Relaxed structures: CuRhSnSe4

In CuRhSnSe4, one Rh atom in 4 was replaced by Ti, Cd or Ir. All runs used one cell of 28 atoms, in which the atoms and the lattice relaxed.

CuRhSnSe4 (Imma), relaxed in PBEsol (VASP):
{"group": "Imma", "cell": {"a": 7.504, "b": 7.533, "c": 10.557}, "sites": [["Cu", "4e", 0, 0.25, 0.3796], ["Rh", "4a", 0, 0, 0], ["Se", "8h", 0, 0.0044, 0.2352], ["Se", "8i", 0.221, 0.25, 0.002], ["Sn", "4d", 0.25, 0.25, 0.75]]}

Ti substituting for Rh in CuRhSnSe4 (Imma), 1 in 4, spin-polarized, relaxed in PBEsol (VASP):
{"group": "P2/m", "cell": {"a": 7.505, "b": 7.557, "c": 10.636, "beta": 90.77}, "sites": [["Cu", "2m", 0.2568, 0, 0.6152], ["Cu", "2n", 0.2597, 0.5, 0.8762], ["Rh", "1d", 0.5, 0, 0], ["Rh", "1f", 0, 0.5, 0.5], ["Rh", "1h", 0.5, 0.5, 0.5], ["Se", "2m", 0.0126, 0, 0.7596], ["Se", "2m", 0.4993, 0, 0.7661], ["Se", "2n", 0.0092, 0.5, 0.7344], ["Se", "2n", 0.4975, 0.5, 0.7319], ["Se", "4o", 0.2508, 0.2793, 0.501], ["Se", "4o", 0.2562, 0.2302, 0.9966], ["Sn", "4o", 0.2478, 0.2513, 0.2489], ["Ti", "1a", 0, 0, 0]]}

Cd substituting for Rh in CuRhSnSe4 (Imma), 1 in 4, spin-polarized, relaxed in r2SCAN (VASP):
{"group": "P2/m", "cell": {"a": 7.664, "b": 7.625, "c": 10.687, "beta": 90.3}, "sites": [["Cd", "1a", 0, 0, 0], ["Cu", "2m", 0.2554, 0, 0.6119], ["Cu", "2n", 0.2648, 0.5, 0.8771], ["Rh", "1d", 0.5, 0, 0], ["Rh", "1f", 0, 0.5, 0.5], ["Rh", "1h", 0.5, 0.5, 0.5], ["Se", "2m", 0.0016, 0, 0.2604], ["Se", "2m", 0.4996, 0, 0.7639], ["Se", "2n", 0.0045, 0.5, 0.7366], ["Se", "2n", 0.4997, 0.5, 0.2684], ["Se", "4o", 0.2524, 0.2818, 0.4998], ["Se", "4o", 0.2693, 0.2364, 0.0006], ["Sn", "4o", 0.2479, 0.2503, 0.2495]]}

Cd substituting for Rh in CuRhSnSe4 (Imma), 1 in 4, spin-polarized, relaxed in PBEsol (VASP):
{"group": "P2/m", "cell": {"a": 7.63, "b": 7.549, "c": 10.601, "beta": 90.63}, "sites": [["Cd", "1a", 0, 0, 0], ["Cu", "2m", 0.258, 0, 0.6121], ["Cu", "2n", 0.266, 0.5, 0.8752], ["Rh", "1d", 0.5, 0, 0], ["Rh", "1f", 0, 0.5, 0.5], ["Rh", "1h", 0.5, 0.5, 0.5], ["Se", "2m", 0.0031, 0, 0.7396], ["Se", "2m", 0.4993, 0, 0.7646], ["Se", "2n", 0.0084, 0.5, 0.7359], ["Se", "2n", 0.4997, 0.5, 0.7311], ["Se", "4o", 0.2523, 0.2833, 0.5007], ["Se", "4o", 0.2701, 0.2351, 0.998], ["Sn", "4o", 0.2461, 0.2504, 0.2487]]}

Ir substituting for Rh in CuRhSnSe4 (Imma), 1 in 4, relaxed in r2SCAN (VASP):
{"group": "P2/m", "cell": {"a": 7.573, "b": 7.581, "c": 10.635, "beta": 90.22}, "sites": [["Cu", "2m", 0.2496, 0, 0.3796], ["Cu", "2n", 0.2471, 0.5, 0.1197], ["Ir", "1a", 0, 0, 0], ["Rh", "1d", 0.5, 0, 0], ["Rh", "1f", 0, 0.5, 0.5], ["Rh", "1h", 0.5, 0.5, 0.5], ["Se", "2m", 0.0003, 0, 0.2353], ["Se", "2m", 0.4962, 0, 0.236], ["Se", "2n", 0.0011, 0.5, 0.264], ["Se", "2n", 0.4963, 0.5, 0.2639], ["Se", "4o", 0.2494, 0.2216, 0], ["Se", "4o", 0.2499, 0.2775, 0.4989], ["Sn", "4o", 0.2519, 0.2504, 0.7491]]}

Ir substituting for Rh in CuRhSnSe4 (Imma), 1 in 4, relaxed in PBEsol (VASP):
{"group": "P2/m", "cell": {"a": 7.546, "b": 7.503, "c": 10.566, "beta": 90.25}, "sites": [["Cu", "2m", 0.2496, 0, 0.379], ["Cu", "2n", 0.2472, 0.5, 0.1206], ["Ir", "1a", 0, 0, 0], ["Rh", "1d", 0.5, 0, 0], ["Rh", "1f", 0, 0.5, 0.5], ["Rh", "1h", 0.5, 0.5, 0.5], ["Se", "2m", 0.0018, 0, 0.235], ["Se", "2m", 0.4938, 0, 0.2352], ["Se", "2n", 0.0032, 0.5, 0.2647], ["Se", "2n", 0.4941, 0.5, 0.2649], ["Se", "4o", 0.2499, 0.2791, 0.4976], ["Se", "4o", 0.2499, 0.2206, 0.0012], ["Sn", "4o", 0.2522, 0.2504, 0.749]]}
